Relaxed point defects in P2GeMg (I-42d)

Each is one defect in a periodic cell, named by the atoms that it adds and removes. Nearby atoms may have rearranged, and its site needn't be the most stable one. Unless it was free, the lattice is the bulk crystal's, which may come from another functional.

One interstitial Mg atom (Ge12Mg13P24, charge +2), loosely relaxed in r2SCAN:
49
Lattice="2.8832 -8.6497 -5.3055 2.8832 8.6497 -5.3055 8.6497 -2.8832 5.3055" pbc="T T T"
Ge 5.764 -0.008 -10.562
Ge 5.786 -2.876 -7.945
P 4.345 1.624 -6.651
P 7.221 -1.607 -6.631
P 4.402 -4.098 -6.528
Ge 8.661 -2.874 -5.331
Mg 5.763 -0.003 -5.339
Ge 2.98 2.9 -5.308
Mg 5.796 -5.763 -5.229
Ge 2.917 -2.86 -5.244
P 4.155 -7.203 -3.966
P 7.437 -4.321 -3.971
P 9.954 -1.45 -4.017
P 7.374 1.462 -4.048
P 4.178 4.35 -3.967
P 13.153 -4.328 -3.944
P 4.165 -1.384 -3.944
Ge 8.656 0.008 -2.81
Ge 2.897 -5.751 -2.663
Mg 5.754 -2.926 -2.699
Mg 11.555 -2.858 -2.663
Mg 5.777 2.876 -2.689
Mg 5.769 -8.631 -2.644
Ge 8.686 -5.714 -2.606
Ge 2.882 -0.016 -2.587
P 7.2 -1.258 -1.368
P 10.108 1.289 -1.373
P 7.18 4.521 -1.383
P 10.056 -10.316 -1.264
P 7.239 -7.015 -1.34
P 4.332 -4.487 -1.338
P 10.172 -4.496 -1.321
P 1.434 -1.257 -1.288
P 4.315 1.314 -1.324
Mg 8.659 -8.624 -0.002
Ge 5.783 -5.748 -0.038
Mg 8.673 -2.997 -0.009
Mg 2.899 -2.884 -0.009
Ge 5.685 0.009 0.007
Mg 8.642 3.032 -0.025
Mg 8.662 0.017 0.134
P 10.268 -7.196 1.331
P 7.036 -4.328 1.324
P 4.478 -1.442 1.335
P 10.268 -1.4 1.358
P 7.063 1.423 1.36
Mg 8.691 -5.706 2.622
Ge 5.771 -2.879 2.631
Mg 8.671 0.011 3.01

One interstitial Mg atom (Ge12Mg13P24, charge +1, atomic moments summing to 0.4 μB), relaxed in r2SCAN:
49
Lattice="2.8832 -8.6497 -5.3055 2.8832 8.6497 -5.3055 8.6497 -2.8832 5.3055" pbc="T T T"
Ge 5.785 -0.008 -10.579
Ge 5.777 -2.888 -7.959
P 7.225 -1.599 -6.673
P 4.393 -4.116 -6.557
P 4.335 1.612 -6.642
Ge 2.932 -2.86 -5.271
Ge 8.637 -2.868 -5.343
Mg 5.765 -0.028 -5.343
Ge 2.945 2.881 -5.294
Mg 5.804 -5.755 -5.248
P 4.16 -7.19 -3.972
P 7.4 -4.277 -3.966
P 13.162 -4.318 -3.952
P 9.953 -1.45 -4.043
P 7.345 1.451 -4.034
P 4.171 4.337 -3.973
P 4.21 -1.44 -3.947
Ge 8.65 -0.004 -2.822
Mg 5.784 -8.61 -2.65
Ge 2.894 -5.755 -2.653
Mg 5.747 -2.935 -2.669
Mg 11.54 -2.868 -2.662
Mg 5.756 2.864 -2.662
Ge 8.653 -5.701 -2.637
Ge 2.925 -0.027 -2.626
P 7.192 -1.261 -1.385
P 10.131 1.289 -1.419
P 7.179 4.504 -1.361
P 10.06 -10.305 -1.25
P 7.224 -6.989 -1.324
P 4.318 -4.489 -1.312
P 10.141 -4.486 -1.311
P 1.46 -1.259 -1.296
P 4.329 1.29 -1.296
Mg 8.657 -8.601 -0.008
Ge 5.769 -5.754 -0.01
Mg 8.654 -2.974 0.005
Mg 2.898 -2.869 0.016
Ge 5.728 0.028 0.036
Mg 8.664 3.009 -0.02
Mg 8.671 0.024 0.093
P 10.286 -7.192 1.322
P 7.02 -4.32 1.34
P 4.5 -1.432 1.352
P 10.214 -1.386 1.407
P 7.121 1.426 1.411
Mg 8.709 -5.696 2.608
Ge 5.769 -2.876 2.66
Mg 8.668 0.002 2.959

One interstitial Ge atom (Ge13Mg12P24, charge +4), relaxed in r2SCAN:
49
Lattice="2.8832 -8.6497 -5.3055 2.8832 8.6497 -5.3055 8.6497 -2.8832 5.3055" pbc="T T T"
Ge 5.739 -0.006 -10.544
Ge 5.76 -2.881 -7.939
Mg 8.625 0.014 -7.943
P 4.392 1.595 -6.671
P 7.199 -1.622 -6.627
P 4.368 -4.104 -6.528
Ge 8.664 -2.891 -5.37
Mg 5.759 -0.027 -5.332
Ge 3.076 2.855 -5.311
Mg 5.791 5.729 -5.3
Mg 5.762 -5.76 -5.213
Ge 2.883 -2.887 -5.204
P 7.373 1.469 -4.079
P 4.142 -7.209 -3.966
P 7.487 -4.364 -3.989
P 13.134 -4.35 -3.955
P 9.964 -1.492 -4.05
P 4.163 4.346 -3.953
P 4.135 -1.378 -3.924
Ge 8.659 -0.01 -2.918
Ge 2.913 -5.751 -2.664
Mg 5.77 -2.977 -2.721
Mg 11.57 -2.862 -2.668
Mg 5.771 2.861 -2.711
Ge 8.679 -5.686 -2.532
Ge 2.851 -0.103 -2.5
P 4.244 1.348 -1.366
P 7.169 4.519 -1.433
P 10.071 -10.327 -1.303
P 7.255 -7.048 -1.34
P 4.347 -4.49 -1.343
P 10.204 -4.504 -1.321
P 7.235 -1.135 -1.319
P 10.048 1.131 -1.303
P 1.395 -1.296 -1.231
Ge 5.799 -5.754 -0.063
Mg 8.632 -3.063 -0.06
Mg 8.637 3.071 -0.082
Mg 8.684 -8.649 -0.011
Ge 5.557 0.032 -0.023
Ge 8.65 -0.005 0.19
P 10.258 -1.44 1.21
P 7.043 1.417 1.201
P 7.021 -4.345 1.332
P 4.454 -1.443 1.334
P 10.231 -7.214 1.375
Mg 8.664 -5.693 2.649
Ge 5.762 -2.871 2.61
Mg 8.681 -0.005 2.993

One interstitial Ge atom (Ge13Mg12P24, charge +2), loosely relaxed in r2SCAN:
49
Lattice="2.8832 -8.6497 -5.3055 2.8832 8.6497 -5.3055 8.6497 -2.8832 5.3055" pbc="T T T"
Ge 5.878 -2.799 -7.858
P 4.429 1.525 -6.725
P 4.349 -4.115 -6.589
P 7.269 -1.503 -6.588
Ge 3.005 2.762 -5.435
Mg 5.808 -5.784 -5.292
Ge 2.88 -2.84 -5.259
Ge 8.646 -2.838 -5.294
Mg 11.506 0.039 -5.279
Ge 2.896 8.584 -5.306
Mg 5.79 0.016 -5.238
P 4.164 -7.239 -4.02
P 13.13 -4.432 -4.008
P 7.404 -4.311 -3.985
P 9.949 -1.433 -3.979
P 7.433 1.466 -3.986
P 4.124 4.344 -4.035
P 4.168 -1.41 -3.944
Mg 5.72 2.862 -2.762
Mg 5.829 -8.601 -2.692
Ge 2.942 -5.768 -2.698
Ge 8.716 -5.699 -2.65
Mg 11.538 -2.922 -2.707
Ge 8.645 -0.03 -2.691
Mg 5.774 -2.886 -2.634
Ge 2.915 0.035 -2.615
P 7.037 4.595 -1.5
P 7.268 -7.004 -1.366
P 10.158 1.217 -1.39
P 4.338 -4.512 -1.324
P 10.123 -4.453 -1.288
P 1.469 -1.258 -1.339
P 7.24 -1.27 -1.337
P 4.378 1.302 -1.323
P 9.959 -10.392 -1.195
Mg 8.519 3.047 -0.362
Ge 5.816 -5.756 -0.027
Mg 2.926 -2.856 -0.018
Mg 8.653 -2.858 0.028
Ge 5.843 0.019 -0.029
P 10.286 -7.218 1.319
P 7.056 -4.323 1.339
P 4.547 -1.383 1.288
Ge 9.866 1.431 1.296
P 7.16 1.485 1.314
P 10.267 -1.37 1.352
Mg 8.706 -5.741 2.623
Ge 5.741 -2.879 2.589
Mg 8.494 -0.154 2.944

One interstitial Ge atom (Ge13Mg12P24, charge +3, atomic moments summing to 0.5 μB), relaxed in r2SCAN:
49
Lattice="2.8832 -8.6497 -5.3055 2.8832 8.6497 -5.3055 8.6497 -2.8832 5.3055" pbc="T T T"
Ge 5.757 -0.011 -10.564
Ge 5.761 -2.895 -7.948
Mg 8.636 0.021 -7.946
P 7.21 -1.627 -6.652
P 4.372 1.588 -6.668
P 4.362 -4.116 -6.546
Ge 8.655 -2.893 -5.366
Mg 5.766 -0.038 -5.349
Ge 3.043 2.841 -5.293
Mg 5.778 5.742 -5.292
Mg 5.765 -5.761 -5.23
Ge 2.889 -2.879 -5.239
P 9.967 -1.486 -4.062
P 7.364 1.454 -4.077
P 4.143 -7.208 -3.966
P 7.437 -4.324 -3.986
P 13.148 -4.35 -3.964
P 4.169 4.329 -3.953
P 4.164 -1.408 -3.947
Ge 8.662 -0.015 -2.902
Ge 2.902 -5.754 -2.661
Mg 5.753 -2.955 -2.697
Mg 11.559 -2.879 -2.675
Mg 5.772 2.848 -2.694
Ge 8.654 -5.683 -2.581
Ge 2.889 -0.086 -2.554
P 7.214 -1.167 -1.354
P 10.09 1.167 -1.357
P 7.174 4.499 -1.406
P 10.063 -10.319 -1.284
P 7.239 -7.023 -1.341
P 4.329 -4.489 -1.331
P 10.165 -4.493 -1.321
P 1.423 -1.286 -1.261
P 4.271 1.323 -1.34
Mg 8.64 3.031 -0.055
Mg 8.673 -8.628 -0.018
Ge 5.782 -5.752 -0.049
Mg 8.638 -3.021 -0.028
Ge 5.602 0.034 0.013
Ge 8.658 0.007 0.156
P 7.017 -4.338 1.334
P 4.462 -1.448 1.345
P 10.257 -1.435 1.309
P 7.045 1.418 1.303
P 10.247 -7.208 1.353
Mg 8.678 -5.696 2.633
Ge 5.761 -2.879 2.632
Mg 8.668 -0.009 2.958

One interstitial Ge atom (Ge13Mg12P24, charge +1, atomic moments summing to 0.5 μB), loosely relaxed in r2SCAN:
49
Lattice="2.8832 -8.6497 -5.3055 2.8832 8.6497 -5.3055 8.6497 -2.8832 5.3055" pbc="T T T"
Ge 5.794 -2.853 -7.986
P 4.312 -4.151 -6.654
P 7.216 -1.549 -6.691
P 4.389 1.56 -6.693
Mg 5.823 -5.758 -5.354
Ge 8.607 -2.826 -5.351
Ge 2.971 2.797 -5.365
Ge 2.95 -8.627 -5.28
Ge 2.908 -2.865 -5.287
Mg 5.795 -0.01 -5.305
Mg 11.517 0.066 -5.255
P 13.169 -4.332 -4.07
P 4.206 -7.141 -4.001
P 7.4 -4.302 -4.008
P 4.236 -1.482 -3.971
P 9.92 -1.436 -4.014
P 7.423 1.436 -4.003
P 4.162 4.322 -4.03
Mg 5.737 2.836 -2.752
Mg 5.816 -8.586 -2.685
Mg 11.562 -2.892 -2.729
Ge 8.642 -0.044 -2.686
Ge 2.942 -5.74 -2.648
Ge 8.71 -5.669 -2.643
Mg 5.806 -2.911 -2.627
Ge 2.971 -0.052 -2.64
P 7.047 4.58 -1.497
P 7.271 -6.993 -1.352
P 10.118 1.22 -1.371
P 4.352 -4.478 -1.287
P 10.15 -4.428 -1.297
P 1.481 -1.252 -1.307
P 7.262 -1.303 -1.312
P 4.39 1.266 -1.329
P 9.956 -10.361 -1.174
Mg 8.601 3.159 -0.308
Ge 5.813 -5.758 -0.009
Mg 2.92 -2.85 0.017
Ge 5.848 0.002 -0.03
Mg 8.703 -2.86 0.071
Ge 9.554 1.339 1.234
P 4.548 -1.379 1.305
P 7.11 1.469 1.339
P 10.297 -7.188 1.352
P 7.054 -4.32 1.357
P 10.316 -1.421 1.431
Ge 5.747 -2.869 2.612
Mg 8.698 -5.732 2.677
Mg 8.54 -0.246 2.93

P in place of one Mg atom (Ge12Mg11P25, charge +3), loosely relaxed in r2SCAN:
48
Lattice="2.8832 -8.6497 -5.3055 2.8832 8.6497 -5.3055 8.6497 -2.8832 5.3055" pbc="T T T"
Ge 5.669 -2.815 -8.023
P 4.359 -4.143 -6.676
P 7.071 -1.43 -6.555
P 4.468 1.456 -6.538
Ge 2.947 -2.891 -5.38
Mg 5.812 -5.717 -5.325
P 5.772 -0.001 -5.311
Ge 8.637 -2.839 -5.198
Ge 2.845 2.864 -5.213
P 4.221 -7.226 -4.071
P 13.133 -4.28 -4.099
P 4.351 -1.304 -4.068
P 7.194 1.297 -4.056
P 9.964 -1.403 -3.958
P 4.15 4.382 -3.98
P 7.37 -4.3 -3.936
Mg 5.799 -8.59 -2.685
Ge 3.001 -5.834 -2.709
Ge 8.674 -5.757 -2.656
Mg 11.525 -2.956 -2.667
Ge 8.597 5.786 -2.65
Mg 5.819 -2.88 -2.595
Ge 8.604 -0.133 -2.606
Ge 2.951 0.094 -2.65
Mg 5.692 2.92 -2.646
P 10.091 -10.265 -1.368
P 1.496 -1.272 -1.425
P 10.122 1.201 -1.377
P 7.232 -7.038 -1.328
P 4.301 -4.511 -1.347
P 10.086 -4.497 -1.279
P 4.364 1.294 -1.289
P 7.098 4.585 -1.341
P 7.197 -1.321 -1.204
Ge 5.728 -5.798 -0.083
Mg 8.623 2.894 -0.077
Mg 8.716 -8.608 -0.011
Mg 2.869 -2.872 -0.041
Mg 8.586 -3.002 0.122
Ge 5.755 0.009 0.052
P 4.457 -1.453 1.319
P 10.245 -1.477 1.343
P 7.052 1.467 1.319
P 10.358 -7.181 1.36
P 6.898 -4.47 1.428
Mg 8.676 -5.799 2.641
Mg 8.636 0.014 2.632
Ge 8.695 -2.867 5.207

P in place of one Mg atom (Ge12Mg11P25, charge +1), loosely relaxed in r2SCAN:
48
Lattice="2.8832 -8.6497 -5.3055 2.8832 8.6497 -5.3055 8.6497 -2.8832 5.3055" pbc="T T T"
Ge 5.784 -2.817 -7.907
Mg 8.633 -0.034 -7.916
Ge 5.735 2.855 -7.936
P 4.377 -4.152 -6.621
P 7.265 -1.648 -6.415
P 4.303 1.717 -6.403
P 5.822 -0.072 -5.528
Ge 8.573 2.835 -5.415
Ge 8.778 -3.009 -5.256
Ge 2.974 -2.852 -5.342
Mg 5.775 -5.759 -5.228
P 7.151 1.237 -4.154
P 4.381 -1.266 -4.096
P 4.106 4.428 -4.008
P 4.154 -7.228 -3.945
P 7.444 -4.362 -3.929
P 13.166 -4.275 -3.944
P 9.986 -1.474 -3.936
Mg 5.663 2.864 -2.767
Mg 5.848 -2.867 -2.687
Ge 8.569 -0.094 -2.704
Ge 2.949 0.135 -2.724
Ge 8.632 5.724 -2.678
Ge 8.679 -5.808 -2.608
Mg 11.608 -2.826 -2.528
P 4.32 -4.483 -1.408
P 1.489 -1.237 -1.447
P 9.943 1.365 -1.446
P 7.221 4.391 -1.39
P 10.072 -10.313 -1.327
P 7.212 -7.078 -1.31
P 10.12 -4.503 -1.299
P 7.188 -1.287 -1.268
P 4.336 1.316 -1.287
Mg 2.876 -2.861 -0.072
Mg 8.688 -8.648 0.022
Mg 8.634 -2.93 0.029
Ge 0.038 -0.007 -0.025
Ge 5.747 0.005 0.038
Ge 11.382 0.174 -0.034
Mg 8.639 2.9 0.073
P 10.325 -7.153 1.334
P 6.945 -4.409 1.277
P 4.458 -1.465 1.333
P 10.23 -1.386 1.291
P 7.052 1.41 1.376
Mg 8.637 -5.745 2.594
Mg 8.646 -0.022 2.711

P in place of one Mg atom (Ge12Mg11P25, charge +2, atomic moments summing to 0.5 μB), loosely relaxed in r2SCAN:
48
Lattice="2.8832 -8.6497 -5.3055 2.8832 8.6497 -5.3055 8.6497 -2.8832 5.3055" pbc="T T T"
Ge 5.729 -2.824 -7.966
P 4.373 -4.153 -6.645
P 7.182 -1.561 -6.491
P 4.343 1.617 -6.516
Ge 2.969 -2.863 -5.365
P 5.804 -0.038 -5.41
Mg 5.791 -5.746 -5.266
Ge 8.703 -2.925 -5.228
P 4.378 -1.289 -4.073
P 7.17 1.265 -4.098
P 4.179 -7.229 -4
P 13.149 -4.288 -4.019
P 9.967 -1.435 -3.954
P 4.135 4.401 -3.995
P 7.405 -4.331 -3.93
Ge 2.916 -5.805 -2.678
Ge 8.588 -0.106 -2.655
Ge 2.955 0.116 -2.686
Mg 5.68 2.891 -2.695
Ge 8.615 5.751 -2.665
Mg 5.773 -8.637 -2.645
Ge 8.676 -5.781 -2.632
Mg 5.838 -2.879 -2.628
Mg 11.556 -2.896 -2.617
P 4.306 -4.5 -1.376
P 1.493 -1.251 -1.439
P 10.03 1.291 -1.412
P 7.163 4.485 -1.36
P 10.08 -10.295 -1.341
P 7.22 -7.055 -1.319
P 10.105 -4.498 -1.293
P 4.353 1.301 -1.28
P 7.197 -1.296 -1.236
Ge 5.705 -5.808 -0.094
Mg 2.873 -2.863 -0.058
Ge 0.041 -0.002 -0.056
Mg 8.7 -8.627 0.005
Ge 11.446 0.082 0.023
Mg 8.626 2.892 -0.003
Mg 8.619 -2.957 0.071
Ge 5.753 0.004 0.054
P 10.343 -7.156 1.336
P 6.927 -4.432 1.341
P 4.454 -1.46 1.33
P 10.246 -1.427 1.316
P 7.054 1.434 1.357
Mg 8.654 -5.767 2.611
Mg 8.643 -0.012 2.68

P in place of one Ge atom (Ge11Mg12P25, charge +1), relaxed in r2SCAN:
48
Lattice="2.8832 -8.6497 -5.3055 2.8832 8.6497 -5.3055 8.6497 -2.8832 5.3055" pbc="T T T"
Ge 5.804 -2.854 -7.976
Ge 5.721 2.862 -7.98
P 4.324 -4.089 -6.647
P 7.207 -1.587 -6.624
P 4.313 1.602 -6.62
Mg 5.754 -5.748 -5.353
Ge 8.649 -2.873 -5.309
Mg 5.744 -0.004 -5.265
Ge 8.646 2.855 -5.314
Mg 5.8 5.745 -5.29
P 4.081 -7.268 -4.072
P 13.218 -4.245 -4.061
P 7.366 -4.325 -4.004
P 9.921 -1.432 -3.989
P 7.371 1.441 -3.972
P 4.167 4.325 -3.977
P 4.117 -1.437 -3.923
Mg 5.765 -8.669 -2.693
Ge 8.647 -5.762 -2.681
Mg 5.768 -2.891 -2.656
Mg 11.533 -2.859 -2.683
Ge 8.65 0.002 -2.661
Ge 2.859 0.04 -2.627
Mg 5.767 2.877 -2.643
Mg 11.514 2.882 -2.621
Ge 8.687 5.705 -2.647
P 7.196 -7.036 -1.371
P 4.327 -4.54 -1.364
P 10.1 -4.491 -1.363
P 10.166 -10.327 -1.258
P 7.21 -1.269 -1.34
P 4.33 1.262 -1.301
P 10.087 1.26 -1.316
P 7.207 4.496 -1.319
P 1.381 -1.205 -1.229
Mg 8.637 -8.637 -0.004
Ge 11.518 -5.736 0.005
Mg 8.657 -2.883 -0.03
Ge 5.79 -0.012 0.007
Ge 11.527 0.002 0.008
Mg 8.649 2.879 -0.005
P 10.241 -7.191 1.325
P 7.065 -4.35 1.303
P 10.244 -1.436 1.328
P 7.056 1.426 1.349
P 4.543 -1.464 1.353
Mg 8.679 0.01 2.677
P 8.644 -2.88 5.294

Mg in place of one P atom (Ge12Mg13P23, charge +1), loosely relaxed in r2SCAN:
48
Lattice="2.8832 -8.6497 -5.3055 2.8832 8.6497 -5.3055 8.6497 -2.8832 5.3055" pbc="T T T"
Ge 5.622 -2.872 -7.997
Mg 8.676 -0.104 -7.77
P 4.222 -4.239 -6.572
P 7.103 -1.673 -6.585
P 4.398 1.659 -6.644
Mg 6.754 -4.836 -6.349
Mg 5.693 -0.014 -5.301
Mg 11.54 -0.02 -5.308
Ge 2.878 2.814 -5.274
Ge 8.613 2.928 -5.261
Ge 8.646 -2.842 -5.191
Mg 5.659 5.76 -5.194
Mg 4.681 -6.48 -4.877
P 13.168 -4.242 -4.024
P 4.147 -1.465 -3.964
P 7.416 1.332 -4.014
P 7.302 -4.325 -3.938
P 9.949 -1.437 -3.895
P 4.099 4.24 -3.825
Ge 3.129 -5.806 -2.651
Mg 5.828 2.648 -2.701
Mg 11.494 2.745 -2.696
Ge 8.62 -5.784 -2.645
Mg 5.688 -2.891 -2.567
Mg 11.584 -2.881 -2.585
Ge 2.8 -0.102 -2.648
Ge 8.644 -0.03 -2.574
Ge 8.566 5.705 -2.613
P 1.383 -1.434 -1.405
P 10.016 -10.373 -1.284
P 7.154 -7.008 -1.303
P 10.07 -4.516 -1.318
P 7.13 -1.252 -1.279
P 7.069 4.437 -1.278
P 4.267 -4.418 -1.159
P 10.072 1.242 -1.247
P 4.075 1.245 -1.136
Ge 0.178 0.033 -0.056
Mg 8.577 -2.923 0.025
Mg 8.639 2.906 0.031
Ge 11.454 -5.793 0.077
Ge 5.699 0.01 0.076
P 10.218 -1.505 1.336
P 7.009 1.449 1.349
P 10.298 -7.314 1.361
P 7.004 -4.364 1.404
P 4.431 -1.453 1.38
Mg 8.535 -0.105 2.641

Mg in place of one P atom (Ge12Mg13P23, charge +3), loosely relaxed in r2SCAN:
48
Lattice="2.8832 -8.6497 -5.3055 2.8832 8.6497 -5.3055 8.6497 -2.8832 5.3055" pbc="T T T"
Ge 5.556 -2.804 -8.049
Ge 5.48 3.163 -7.732
Mg 9.117 -0.703 -7.3
P 4.173 -4.105 -6.664
P 7.026 -1.721 -6.574
P 4.225 1.618 -6.631
Mg 6.493 -4.934 -6.36
Ge 8.554 -2.949 -5.252
Mg 5.682 0.006 -5.337
Ge 8.561 2.847 -5.303
Ge 3.123 -8.433 -5.168
Mg 5.634 5.776 -5.154
Mg 5.615 -6.97 -4.179
P 13.174 -4.167 -4.091
P 9.855 -1.418 -4.078
P 7.264 -4.428 -3.956
P 4.127 -1.407 -3.957
P 7.349 1.35 -4.024
P 4.044 4.244 -3.811
Ge 8.675 -5.81 -2.708
Mg 5.7 -2.864 -2.665
Mg 11.473 -2.872 -2.748
Mg 5.82 2.713 -2.663
Ge 2.808 -0.069 -2.595
Ge 8.626 -0.027 -2.646
Mg 11.468 2.868 -2.571
Ge 8.695 5.671 -2.607
P 6.975 -7.009 -1.598
P 10.016 -4.476 -1.36
P 10.102 -10.3 -1.278
P 4.251 -4.451 -1.282
P 1.383 -1.296 -1.268
P 7.162 -1.281 -1.343
P 10.047 1.234 -1.29
P 7.107 4.462 -1.327
P 4.165 1.221 -1.134
Mg 8.622 -8.614 -0.104
Ge 11.485 -5.669 0.009
Mg 8.576 -2.901 0.01
Ge 5.795 -0.011 0.036
Mg 8.658 2.94 -0.012
Ge 11.424 -0.035 0.086
P 10.194 -7.178 1.263
P 7.023 -4.423 1.306
P 4.558 -1.528 1.327
P 7.076 1.436 1.307
P 10.199 -1.519 1.374
Mg 8.593 -0.057 2.657

Mg in place of one P atom (Ge12Mg13P23, charge +5), relaxed in r2SCAN:
48
Lattice="2.8832 -8.6497 -5.3055 2.8832 8.6497 -5.3055 8.6497 -2.8832 5.3055" pbc="T T T"
Ge 5.87 -2.896 -7.918
Ge 5.655 3.296 -7.541
P 4.369 -4.143 -6.656
P 7.292 -1.567 -6.651
P 4.4 1.64 -6.603
Mg 6.111 -5.484 -5.475
Ge 2.987 -2.895 -5.302
Ge 8.804 -2.793 -5.317
Mg 5.869 -0.011 -5.279
Ge 2.877 2.919 -5.235
Ge 8.653 2.878 -5.242
Mg 5.81 5.758 -5.137
Mg 12.858 -1.464 -3.999
P 4.217 -1.443 -4
P 10.136 -1.348 -3.993
P 7.53 -4.166 -3.949
P 13.264 -4.167 -3.889
P 7.432 1.428 -3.943
P 4.213 4.283 -3.906
Mg 5.927 -8.812 -2.717
Ge 8.672 -5.757 -2.713
Mg 5.883 -2.756 -2.677
Ge 2.966 0.023 -2.715
Ge 8.68 5.66 -2.675
Ge 8.784 0.067 -2.631
Mg 5.823 2.819 -2.563
Mg 11.248 -2.987 -2.355
P 7.003 -6.908 -1.568
P 1.628 -1.446 -1.458
P 10.206 -10.334 -1.356
P 7.332 -1.214 -1.35
P 4.47 -4.351 -1.257
P 10.183 1.332 -1.274
P 7.268 4.493 -1.291
P 9.982 -4.657 -1.151
P 4.315 1.211 -1.236
Ge 11.41 5.242 -0.451
Mg 8.464 -8.467 -0.371
Mg 8.613 -2.875 0.022
Ge 5.898 0.017 -0.02
Mg 8.682 2.902 0.064
P 10.41 -7.419 1.216
P 7.116 -4.38 1.335
P 4.669 -1.475 1.285
P 10.294 -1.49 1.287
P 7.095 1.434 1.382
Mg 8.72 -5.914 2.523
Mg 8.756 -0.012 2.609

Mg in place of one P atom (Ge12Mg13P23, charge -1), loosely relaxed in r2SCAN:
48
Lattice="2.8832 -8.6497 -5.3055 2.8832 8.6497 -5.3055 8.6497 -2.8832 5.3055" pbc="T T T"
Ge 5.714 -2.917 -7.924
Ge 5.996 2.643 -7.574
P 7.199 -1.489 -6.774
P 4.398 -4.312 -6.491
P 4.242 1.616 -6.454
Ge 8.687 -2.741 -5.389
Mg 5.765 -0.02 -5.264
Mg 6.132 -5.853 -5.248
Ge 2.93 -2.987 -5.227
Mg 5.747 5.815 -5.165
Ge 2.975 8.465 -5.247
Mg 3.415 -6.337 -4.827
P 13.07 -4.416 -3.975
P 7.46 -4.19 -4.014
P 9.993 -1.411 -3.973
P 7.437 1.421 -3.975
P 4.183 -1.496 -3.95
P 4.106 4.317 -3.934
Mg 5.389 -8.109 -3.044
Ge 8.675 -5.729 -2.691
Mg 11.58 2.711 -2.693
Mg 5.81 2.9 -2.74
Mg 5.742 -2.959 -2.598
Mg 11.584 -2.893 -2.619
Ge 2.867 -0.079 -2.647
Ge 8.66 -0.041 -2.637
P 4.43 1.2 -1.469
P 7.16 -6.999 -1.427
P 1.453 -1.432 -1.396
P 7.194 4.566 -1.385
P 10.121 -10.367 -1.267
P 10.162 -4.586 -1.291
P 7.234 -1.341 -1.303
P 10.066 1.238 -1.291
P 4.347 -4.433 -1.081
Mg 8.651 -8.638 -0.083
Mg 8.603 2.902 -0.068
Mg 8.689 -2.961 0.008
Ge 5.767 -0.041 -0.022
Ge 5.864 -5.745 0.07
Ge 11.444 -0.025 0.115
P 7.037 1.451 1.285
P 10.426 -7.437 1.387
P 7.108 -4.33 1.409
P 10.191 -1.498 1.405
P 4.397 -1.267 1.399
Ge 5.74 -2.798 2.598
Mg 8.588 -0.014 2.648

Mg in place of one P atom (Ge12Mg13P23, charge -3), loosely relaxed in r2SCAN:
48
Lattice="2.8832 -8.6497 -5.3055 2.8832 8.6497 -5.3055 8.6497 -2.8832 5.3055" pbc="T T T"
Ge 5.656 -2.707 -8.19
P 6.998 -1.045 -7.251
Mg 9.449 -0.835 -6.805
P 4.137 1.835 -6.825
P 4.461 -4.055 -6.632
Mg 5.61 0.239 -5.585
Ge 8.207 -2.923 -5.309
Ge 3.001 -2.823 -5.306
Mg 5.753 -5.678 -5.13
Mg 11.765 -0.032 -4.933
P 12.907 -4.32 -4.228
P 9.785 -1.446 -4.136
P 7.281 1.491 -4.05
P 4.008 4.372 -4.113
P 4.275 -1.332 -4.026
P 7.455 -4.48 -3.764
Mg 4.798 -8.031 -3.693
Ge 3.427 -5.915 -2.807
Mg 5.627 2.964 -2.759
Mg 5.8 -2.886 -2.664
Mg 11.46 -2.827 -2.737
Ge 2.874 0.005 -2.686
Ge 8.578 0.03 -2.749
Ge 8.675 -5.912 -2.473
P 1.395 -1.313 -1.457
P 9.942 1.353 -1.404
P 6.997 4.639 -1.441
P 9.977 -10.23 -1.343
P 10.126 -4.492 -1.295
P 4.398 -4.418 -1.256
P 7.176 -1.229 -1.329
P 4.25 1.354 -1.32
P 7.327 -7.118 -1.019
Mg 8.39 2.943 -0.173
Ge 11.349 -0.008 -0.094
Ge 11.498 -11.486 -0.044
Ge 5.797 -5.722 0.047
Mg 2.818 -2.861 -0.048
Mg 8.62 -2.879 -0.001
Ge 5.695 0.044 0.01
P 10.641 -7.253 1.385
P 7.11 -4.369 1.392
P 10.163 -1.429 1.384
P 4.36 -1.348 1.366
P 7.042 1.417 1.355
Mg 8.763 -5.923 2.569
Ge 5.722 -2.883 2.576
Mg 8.653 0.044 2.767

Mg in place of one P atom (Ge12Mg13P23, charge +2, atomic moments summing to 0.5 μB), loosely relaxed in r2SCAN:
48
Lattice="2.8832 -8.6497 -5.3055 2.8832 8.6497 -5.3055 8.6497 -2.8832 5.3055" pbc="T T T"
Ge 5.641 -2.877 -7.998
Mg 8.724 -0.183 -7.761
P 4.226 -4.234 -6.576
P 7.103 -1.682 -6.58
P 4.361 1.622 -6.632
Mg 6.773 -4.821 -6.349
Mg 5.703 -0.025 -5.293
Mg 11.521 -0.024 -5.323
Ge 2.869 2.824 -5.263
Ge 8.623 2.882 -5.256
Ge 8.646 -2.849 -5.186
Mg 5.678 5.736 -5.207
Mg 4.716 -6.436 -4.906
P 13.148 -4.26 -4.004
P 7.416 1.321 -4.007
P 7.301 -4.332 -3.931
P 4.148 -1.457 -3.948
P 9.946 -1.438 -3.906
P 4.115 4.231 -3.829
Mg 5.845 2.644 -2.685
Mg 11.48 2.793 -2.652
Ge 8.615 -5.79 -2.642
Ge 2.966 -5.744 -2.616
Mg 5.707 -2.875 -2.575
Mg 11.543 -2.897 -2.591
Ge 2.82 -0.068 -2.643
Ge 8.649 -0.036 -2.574
Ge 8.585 5.689 -2.609
P 1.414 -1.385 -1.362
P 10.044 -10.347 -1.302
P 7.143 -7.031 -1.329
P 10.053 -4.517 -1.312
P 7.133 -1.243 -1.276
P 7.081 4.445 -1.273
P 4.294 -4.468 -1.21
P 10.08 1.239 -1.249
P 4.085 1.261 -1.128
Mg 8.573 -2.914 0.02
Ge 0.118 0.017 -0.017
Mg 8.628 2.892 0.023
Ge 11.472 -5.762 0.062
Ge 5.705 0.014 0.078
P 10.269 -7.273 1.336
P 10.22 -1.505 1.332
P 7.003 1.452 1.348
P 7.008 -4.372 1.382
P 4.455 -1.487 1.356
Mg 8.552 -0.081 2.613
